Relaxed point defects in NiHf3S6 (P21/m)

Each is one defect in a periodic cell, named by the atoms that it adds and removes. Nearby atoms may have rearranged, and its site needn't be the most stable one. Unless it was free, the lattice is the bulk crystal's, which may come from another functional.

One interstitial H atom (HHf24Ni8S48, charge +1), loosely relaxed in r2SCAN:
81
Lattice="12.576 0 0.0051 6.288 10.8936 0.0025 6.2724 0 11.6685" pbc="T T T"
Hf 7.855 6.305 0.048
Hf 14.15 6.363 0.044
Hf 17.279 8.135 0.037
Hf 11.012 8.151 0.01
Hf 14.18 9.97 0.037
S 2.658 0.859 1.355
S 8.948 0.894 1.421
S 8.936 4.514 1.436
S 15.214 4.533 1.428
S 5.793 2.685 1.47
S 12.084 2.715 1.479
S 5.753 6.283 1.473
S 12.043 6.306 1.469
S 8.947 8.151 1.46
S 15.241 8.157 1.491
S 12.059 10.012 1.454
S 18.345 10.003 1.46
Ni 6.814 8.142 2.012
Ni 13.107 8.161 2.02
H 2.816 0.628 2.701
Ni 5.762 2.716 3.819
Ni 12.052 2.723 3.819
S 6.824 0.866 4.363
S 13.111 0.868 4.368
S 9.917 2.721 4.352
S 16.204 2.728 4.366
S 6.82 4.577 4.359
S 13.113 4.577 4.363
S 9.93 6.359 4.399
S 16.219 6.358 4.409
S 13.075 8.171 4.355
S 19.366 8.172 4.358
S 9.926 9.992 4.405
S 16.22 9.98 4.407
Hf 4.725 0.91 5.802
Hf 10.996 0.898 5.79
Hf 7.866 2.724 5.805
Hf 14.144 2.727 5.823
Hf 11 4.546 5.781
Hf 17.296 4.553 5.796
Hf 10.981 8.16 5.845
Hf 17.266 8.17 5.85
Hf 7.837 6.345 5.868
Hf 14.125 6.343 5.871
Hf 14.126 9.994 5.873
Hf 20.405 9.991 5.893
S 8.908 0.912 7.253
S 15.197 0.913 7.26
S 5.771 2.723 7.308
S 12.047 2.72 7.306
S 8.91 4.532 7.252
S 15.197 4.535 7.259
S 12.011 6.313 7.292
S 18.306 6.316 7.302
S 8.927 8.168 7.298
S 15.212 8.167 7.302
S 12.013 10.018 7.298
S 18.297 10.022 7.306
Ni 13.078 8.163 7.834
Ni 19.372 8.17 7.848
Ni 12.058 2.699 9.637
Ni 18.352 2.708 9.644
S 6.876 0.876 10.225
S 13.178 0.857 10.161
S 9.925 2.678 10.226
S 16.222 2.71 10.195
S 13.12 4.553 10.199
S 19.396 4.586 10.183
S 9.942 6.336 10.246
S 16.228 6.34 10.242
S 13.056 8.106 10.158
S 19.377 8.161 10.187
S 22.537 9.96 10.245
S 16.223 9.974 10.252
Hf 11.129 0.869 11.568
Hf 17.314 0.887 11.623
Hf 14.176 2.707 11.65
Hf 20.39 2.817 11.625
Hf 11.016 4.515 11.627
Hf 17.286 4.541 11.632
Hf 14.072 9.846 11.625

One interstitial H atom (HHf24Ni8S48, charge -1), relaxed in r2SCAN:
81
Lattice="12.576 0 0.0051 6.288 10.8936 0.0025 6.2724 0 11.6685" pbc="T T T"
Hf 4.645 1.064 0.007
Hf 1.753 2.722 0.033
Hf 4.645 4.379 0.01
Hf 14.123 6.355 0.017
Hf 17.263 8.132 0.027
Hf 10.975 8.204 0.025
Hf 7.835 9.979 0.015
Hf 7.829 6.329 0.057
Hf 14.116 10.007 0.06
H 3.745 2.717 0.597
S 8.941 0.91 1.417
S 8.941 4.532 1.417
S 2.569 0.812 1.492
S 12.093 2.718 1.459
S 15.144 4.629 1.499
S 5.721 6.284 1.462
S 12.014 6.33 1.457
S 8.924 8.155 1.468
S 15.211 8.179 1.47
S 18.301 10.003 1.458
S 12.007 10.051 1.465
S 5.944 2.718 1.554
Ni 6.796 8.158 2.001
Ni 13.083 8.178 2.002
Ni 12.056 2.721 3.812
Ni 5.791 2.721 3.855
S 6.836 0.858 4.378
S 13.123 0.868 4.367
S 9.923 2.723 4.36
S 16.22 2.723 4.37
S 6.833 4.586 4.378
S 13.12 4.577 4.367
S 9.945 6.364 4.411
S 16.234 6.354 4.424
S 13.084 8.17 4.356
S 19.372 8.171 4.358
S 9.945 9.983 4.421
S 16.232 9.974 4.413
Hf 4.731 0.903 5.805
Hf 11.012 0.902 5.787
Hf 7.869 2.722 5.82
Hf 14.152 2.722 5.815
Hf 11.012 4.541 5.789
Hf 17.308 4.54 5.812
Hf 14.133 6.349 5.876
Hf 7.845 6.357 5.874
Hf 10.996 8.169 5.858
Hf 17.284 8.168 5.86
Hf 14.134 9.979 5.878
Hf 20.421 9.988 5.881
S 8.919 0.902 7.244
S 8.919 4.541 7.244
S 15.203 0.912 7.261
S 5.781 2.719 7.32
S 12.068 2.72 7.309
S 15.202 4.531 7.261
S 12.026 6.308 7.3
S 18.319 6.314 7.313
S 8.937 8.17 7.31
S 15.225 8.164 7.312
S 12.029 10.021 7.311
S 18.312 10.027 7.303
Ni 13.089 8.163 7.849
Ni 19.377 8.175 7.852
Ni 11.957 2.722 9.708
Ni 18.338 2.721 9.66
S 9.784 2.721 9.913
S 6.845 0.888 10.222
S 13.06 0.883 10.231
S 16.217 2.723 10.19
S 13.055 4.562 10.232
S 19.418 4.557 10.226
S 13.056 8.142 10.189
S 19.344 8.197 10.192
S 9.93 6.314 10.271
S 16.206 6.362 10.255
S 16.217 10.022 10.273
S 22.493 9.974 10.257
Hf 17.308 0.896 11.622
Hf 14.158 2.721 11.634
Hf 17.309 4.545 11.624

One interstitial H atom (HHf24Ni8S48, atomic moments summing to 1 μB), loosely relaxed in r2SCAN:
81
Lattice="12.576 0 0.0051 6.288 10.8936 0.0025 6.2724 0 11.6685" pbc="T T T"
Hf 7.854 2.717 0.028
Hf 4.731 4.579 0.018
Hf 11.012 8.142 0.038
Hf 17.289 8.188 0.032
Hf 14.144 6.315 0.063
Hf 7.884 6.378 0.062
Hf 14.122 9.968 0.059
S 8.885 0.896 1.45
S 8.922 4.531 1.442
S 15.206 4.487 1.427
S 12.003 10.025 1.438
S 5.738 2.694 1.457
S 12.091 2.692 1.466
S 5.762 6.339 1.483
S 12.042 6.288 1.487
S 8.938 8.203 1.462
S 15.219 8.162 1.484
S 18.347 10.035 1.461
S 2.616 0.877 1.621
Ni 6.817 8.187 2.024
Ni 13.085 8.161 2.028
Ni 5.762 2.716 3.81
Ni 12.057 2.716 3.815
S 6.828 0.865 4.364
S 13.116 0.864 4.373
S 9.923 2.718 4.359
S 16.212 2.72 4.365
S 6.823 4.577 4.355
S 13.116 4.575 4.362
S 9.934 6.366 4.411
S 16.224 6.36 4.415
S 13.077 8.171 4.361
S 19.372 8.177 4.369
S 9.935 9.976 4.423
S 16.22 9.974 4.416
Hf 4.723 0.896 5.79
Hf 11.011 0.889 5.786
Hf 7.86 2.725 5.802
Hf 14.159 2.72 5.804
Hf 11.009 4.55 5.779
Hf 17.299 4.547 5.791
Hf 7.834 6.347 5.872
Hf 14.125 6.345 5.877
Hf 10.987 8.17 5.864
Hf 17.277 8.167 5.862
Hf 14.122 9.987 5.881
Hf 20.416 9.992 5.892
S 8.915 4.534 7.244
S 8.913 0.914 7.252
S 15.205 0.916 7.262
S 5.766 2.724 7.297
S 12.061 2.72 7.279
S 15.203 4.53 7.253
S 12.022 6.308 7.306
S 18.31 6.311 7.307
S 8.927 8.161 7.308
S 15.216 8.164 7.307
S 12.021 10.021 7.31
S 18.306 10.02 7.313
Ni 13.084 8.165 7.857
Ni 19.372 8.165 7.859
Ni 18.295 2.721 9.631
Ni 12.054 2.757 9.6
S 6.674 0.826 10.141
S 9.958 2.892 10.11
S 13.054 0.885 10.238
S 16.17 2.717 10.223
S 19.413 4.531 10.22
S 13.127 4.585 10.232
S 19.374 8.144 10.205
S 13.081 8.173 10.211
S 16.261 9.874 10.201
S 16.228 6.325 10.263
S 9.937 6.37 10.268
S 22.481 9.975 10.267
H 8.926 1.01 10.933
Hf 10.806 0.915 11.584
Hf 7.925 2.592 11.604
Hf 14.163 10.088 11.648
Hf 17.26 0.9 11.667
Hf 17.308 4.518 11.651
